Relaxed crystal structures

PbI2 (I41/amd), relaxed in PBE:
{"group": "I4_1/amd", "origin": 1, "cell": {"a": 6.495, "c": 14.123}, "sites": [["Pb", "4a", 0, 0, 0], ["I", "8e", 0, 0, 0.2303]]}

PbI2 (P4/mmm), relaxed in PBE:
{"group": "P4/mmm", "cell": {"a": 4.726, "c": 6.25}, "sites": [["Pb", "1a", 0, 0, 0], ["I", "1c", 0.5, 0.5, 0], ["I", "1b", 0, 0, 0.5]]}

PbI2 (Cmmm), relaxed in PBE:
{"group": "Cmmm", "cell": {"a": 20.707, "b": 6.444, "c": 6.514}, "sites": [["Pb", "2a", 0, 0, 0], ["Pb", "4h", 0.1654, 0, 0.5], ["I", "2d", 0, 0, 0.5], ["I", "2b", 0.5, 0, 0], ["I", "4g", 0.1582, 0, 0], ["I", "4h", 0.3177, 0, 0.5]]}

PbI2 (Cmmm), relaxed in PBE:
{"group": "Cmmm", "cell": {"a": 34.912, "b": 6.507, "c": 6.457}, "sites": [["Pb", "2a", 0, 0, 0], ["Pb", "4g", 0.4023, 0, 0], ["Pb", "4h", 0.3013, 0, 0.5], ["I", "2b", 0.5, 0, 0], ["I", "2d", 0, 0, 0.5], ["I", "4g", 0.0939, 0, 0], ["I", "4h", 0.3936, 0, 0.5], ["I", "4g", 0.3111, 0, 0], ["I", "4h", 0.2079, 0, 0.5]]}

PbI2 (C2/m), relaxed in PBE:
{"group": "C2/m", "cell": {"a": 20.089, "b": 6.502, "c": 10.603, "beta": 110.05}, "sites": [["Pb", "4i", 0.2064, 0, 0.2956], ["Pb", "4i", 0.1118, 0, 0.6918], ["I", "4i", 0.1186, 0, 0.0024], ["I", "4i", 0.2725, 0, 0.6611], ["I", "4i", 0.0568, 0, 0.3693], ["I", "4i", 0.3628, 0, 0.2824]]}

PbI2 (C2/m), relaxed in PBE:
{"group": "C2/m", "cell": {"a": 15.326, "b": 6.478, "c": 14.994, "beta": 88.97}, "sites": [["Pb", "2a", 0, 0, 0], ["Pb", "4i", 0.1033, 0, 0.2791], ["Pb", "4i", 0.8128, 0, 0.3946], ["I", "2b", 0, 0.5, 0], ["I", "4i", 0.1884, 0, 0.098], ["I", "4i", 0.9107, 0, 0.206], ["I", "4i", 0.6249, 0, 0.3093], ["I", "4i", 0.2924, 0, 0.4055], ["I", "2c", 0, 0, 0.5]]}

PbI2 (C2/m), relaxed in PBE:
{"group": "C2/m", "cell": {"a": 15.005, "b": 6.511, "c": 18.996, "beta": 108.89}, "sites": [["Pb", "2a", 0, 0, 0], ["Pb", "4i", 0.9796, 0, 0.2328], ["Pb", "4i", 0.3113, 0, 0.3323], ["Pb", "2c", 0, 0, 0.5], ["I", "2b", 0, 0.5, 0], ["I", "4i", 0.8376, 0, 0.0786], ["I", "4i", 0.1551, 0, 0.1753], ["I", "4i", 0.4684, 0, 0.2538], ["I", "4i", 0.8263, 0, 0.341], ["I", "4i", 0.1489, 0, 0.4108], ["I", "2d", 0, 0.5, 0.5]]}

PbI2 (C2), relaxed in PBE:
{"group": "C2", "cell": {"a": 14.984, "b": 6.566, "c": 18.962, "beta": 108.96}, "sites": [["Pb", "2a", 0, 0, 0], ["Pb", "2b", 0, 0.0457, 0.5], ["Pb", "4c", 0.0201, 0.9974, 0.2662], ["Pb", "4c", 0.1876, 0.5011, 0.1678], ["I", "2a", 0, 0.4999, 0], ["I", "2b", 0, 0.4953, 0.5], ["I", "4c", 0.0313, 0.5005, 0.2466], ["I", "4c", 0.1496, 0.0005, 0.9114], ["I", "4c", 0.155, 0.9832, 0.6754], ["I", "4c", 0.1624, 0.0044, 0.4208], ["I", "4c", 0.1739, 0.0001, 0.1595]]}

PbI2 (Cm), relaxed in PBE:
{"group": "Cm", "cell": {"a": 15.132, "b": 6.481, "c": 19.353, "beta": 110.93}, "sites": [["Pb", "2a", 0, 0, 0], ["Pb", "2a", 0.983, 0, 0.2303], ["Pb", "2a", 0.3285, 0, 0.3391], ["Pb", "2a", 0.6698, 0, 0.439], ["Pb", "2a", 0.6685, 0, 0.6804], ["Pb", "2a", 0.0123, 0, 0.7724], ["I", "2a", 0.5033, 0, 0.0096], ["I", "2a", 0.8381, 0, 0.0807], ["I", "2a", 0.1572, 0, 0.1804], ["I", "2a", 0.4894, 0, 0.2628], ["I", "2a", 0.8308, 0, 0.3419], ["I", "2a", 0.1722, 0, 0.4189], ["I", "2a", 0.5067, 0, 0.5004], ["I", "2a", 0.8207, 0, 0.5937], ["I", "2a", 0.1573, 0, 0.6793], ["I", "2a", 0.5025, 0, 0.7454], ["I", "2a", 0.8382, 0, 0.8346], ["I", "2a", 0.1589, 0, 0.9258]]}

PbI2 (P1), relaxed in PBE:
{"group": "P1", "cell": {"a": 8.232, "b": 6.53, "c": 19.311, "alpha": 90.35, "beta": 109.22, "gamma": 66.56}, "sites": [["Pb", "1a", 0, 0.045, 0], ["Pb", "1a", 0.9679, 0.0148, 0.2317], ["Pb", "1a", 0.658, 0.6728, 0.3388], ["Pb", "1a", 0.3414, 0.3317, 0.4382], ["Pb", "1a", 0.3388, 0.3419, 0.6805], ["Pb", "1a", 0.0266, 0.9926, 0.7716], ["I", "1a", 0.0086, 0.4939, 0.0124], ["I", "1a", 0.6773, 0.1651, 0.082], ["I", "1a", 0.3155, 0.8316, 0.1805], ["I", "1a", 0.9804, 0.5088, 0.2623], ["I", "1a", 0.663, 0.1684, 0.3416], ["I", "1a", 0.3472, 0.8287, 0.4196], ["I", "1a", 0.015, 0.4945, 0.5001], ["I", "1a", 0.6437, 0.1846, 0.5932], ["I", "1a", 0.3187, 0.8444, 0.68], ["I", "1a", 0.008, 0.5026, 0.7463], ["I", "1a", 0.6775, 0.153, 0.8344], ["I", "1a", 0.3187, 0.8544, 0.9253]]}
